Relaxed structures: Fm-3m Co2MnSi(111) on R-3m GaGeTe(0001)

1 cell of Co2MnSi(111) on 1 of GaGeTe(0001), with [1-10] along [1-210]; the film is strained by +2.9% and +2.9% in the plane and −3.2% along its normal. The learned potential PET-MAD placed the film on the substrate, for up to three pairs of terminations. DFT then relaxed up to 6 Å on each side of the interface, with the rest of the substrate held and the rest of the film rigid, and the same atoms of each slab alone.

The interface (8 Co, 4 Ga, 4 Ge, 4 Mn, 4 Si and 4 Te atoms), relaxed in r2SCAN+rVV10:
28
Lattice="4.0539 0 0 -2.0269 3.5107 0 0 0 48" pbc="T T F"
Te 0.008 0.002 7.274
Ga 2.033 1.173 8.53
Ge 2.028 1.17 10.953
Ge 0 2.341 11.765
Ga 0 2.341 14.19
Te 0 0 15.45
Te 0 2.341 19.016
Ga 0 0 20.276
Ge 0 0 22.7
Ge 2.025 1.171 23.502
Ga 2.02 1.159 25.978
Te -0.028 2.317 27.402
Co 0.163 0.103 29.181
Mn 0.159 2.439 29.989
Co 2.186 1.267 30.692
Si 0.161 0.099 31.506
Co 0.16 2.442 32.329
Mn 2.186 1.272 33.083
Co 0.159 0.101 33.864
Si 0.159 2.441 34.697
Co 2.186 1.271 35.476
Mn 0.159 0.101 36.255
Co 0.159 2.441 37.034
Si 2.186 1.271 37.813
Co 0.159 0.101 38.592
Mn 0.159 2.441 39.371
Co 2.186 1.271 40.15
Si 0.159 0.101 40.929

The strained slab of Fm-3m Co2MnSi(111) alone (8 Co, 4 Mn and 4 Si atoms), relaxed in r2SCAN+rVV10:
16
Lattice="4.0539 0 0 -2.0269 3.5107 0 0 0 25.6" pbc="T T F"
Co 0.155 0.105 6.945
Mn 0.155 2.446 7.679
Co 2.183 1.275 8.387
Si 0.155 0.106 9.22
Co 0.153 2.447 10.056
Mn 2.179 1.277 10.785
Co 0.152 0.107 11.579
Si 0.152 2.448 12.411
Co 2.179 1.277 13.19
Mn 0.152 0.107 13.969
Co 0.152 2.448 14.748
Si 2.179 1.277 15.527
Co 0.152 0.107 16.305
Mn 0.152 2.448 17.084
Co 2.179 1.277 17.863
Si 0.152 0.107 18.642

The interface (8 Co, 4 Ga, 4 Ge, 4 Mn, 4 Si and 4 Te atoms), relaxed in r2SCAN+rVV10:
28
Lattice="4.0539 0 0 -2.0269 3.5107 0 0 0 48" pbc="T T F"
Te 0.008 0.002 7.457
Ga 2.033 1.173 8.714
Ge 2.028 1.17 11.137
Ge 0 2.341 11.949
Ga 0 2.341 14.373
Te 0 0 15.634
Te 0 2.341 19.2
Ga 0 0 20.459
Ge 0 0 22.884
Ge 2.025 1.171 23.684
Ga 2.027 1.167 26.164
Te -0.002 2.339 27.686
Mn 2.023 1.168 29.39
Co 2.029 3.502 30.311
Si 0.002 2.328 31.149
Co 2.031 1.156 31.838
Mn 2.033 3.496 32.682
Co 0.005 2.326 33.464
Si 2.031 1.156 34.264
Co 2.029 3.498 35.081
Mn 0.002 2.327 35.86
Co 2.029 1.157 36.639
Si 2.029 3.498 37.418
Co 0.002 2.327 38.197
Mn 2.029 1.157 38.976
Co 2.029 3.498 39.755
Si 0.002 2.327 40.534
Co 2.029 1.157 41.313

The strained slab of Fm-3m Co2MnSi(111) alone (8 Co, 4 Mn and 4 Si atoms), relaxed in r2SCAN+rVV10:
16
Lattice="4.0539 0 0 -2.0269 3.5107 0 0 0 25.6" pbc="T T F"
Mn 2.012 1.162 6.749
Co 2.012 3.502 7.648
Si -0.014 2.331 8.43
Co 2.014 1.16 9.191
Mn 2.015 3.501 10.017
Co -0.013 2.33 10.794
Si 2.017 1.159 11.584
Co 2.016 3.5 12.411
Mn -0.011 2.329 13.19
Co 2.016 1.159 13.969
Si 2.016 3.5 14.748
Co -0.011 2.329 15.527
Mn 2.016 1.159 16.305
Co 2.016 3.5 17.084
Si -0.011 2.329 17.863
Co 2.016 1.159 18.642

The interface (8 Co, 4 Ga, 4 Ge, 4 Mn, 4 Si and 4 Te atoms), relaxed in r2SCAN+rVV10:
28
Lattice="4.0539 0 0 -2.0269 3.5107 0 0 0 48" pbc="T T F"
Te 0.008 0.002 6.814
Ga 2.033 1.173 8.071
Ge 2.028 1.17 10.494
Ge 0 2.341 11.306
Ga 0 2.341 13.731
Te 0 0 14.991
Te 0 2.341 18.556
Ga 0 0 19.817
Ge 0 0 22.241
Ge 2.024 1.172 23.03
Ga 2.026 1.171 25.456
Te -0.009 2.346 26.716
Si -1.06 2.964 29.87
Co 2.994 0.623 30.532
Mn 0.97 1.791 31.089
Co -1.057 2.961 32.096
Si 2.995 0.622 32.846
Co 0.969 1.792 33.612
Mn -1.06 2.963 34.433
Co 2.994 0.623 35.231
Si 0.967 1.793 36.01
Co -1.06 2.963 36.789
Mn 2.994 0.623 37.568
Co 0.967 1.793 38.347
Si -1.06 2.963 39.126
Co 2.994 0.623 39.905
Mn 0.967 1.793 40.684
Co -1.06 2.963 41.463

The strained slab of Fm-3m Co2MnSi(111) alone (8 Co, 4 Mn and 4 Si atoms), relaxed in r2SCAN+rVV10:
16
Lattice="4.0539 0 0 -2.0269 3.5107 0 0 0 25.6" pbc="T T F"
Si -1.123 3.004 7.051
Co 2.933 0.662 7.706
Mn 0.906 1.832 8.263
Co -1.121 3.003 9.275
Si 2.933 0.662 10.024
Co 0.905 1.833 10.793
Mn -1.121 3.003 11.613
Co 2.933 0.662 12.411
Si 0.906 1.832 13.19
Co -1.121 3.003 13.969
Mn 2.933 0.662 14.748
Co 0.906 1.832 15.527
Si -1.121 3.003 16.305
Co 2.933 0.662 17.084
Mn 0.906 1.832 17.863
Co -1.121 3.003 18.642
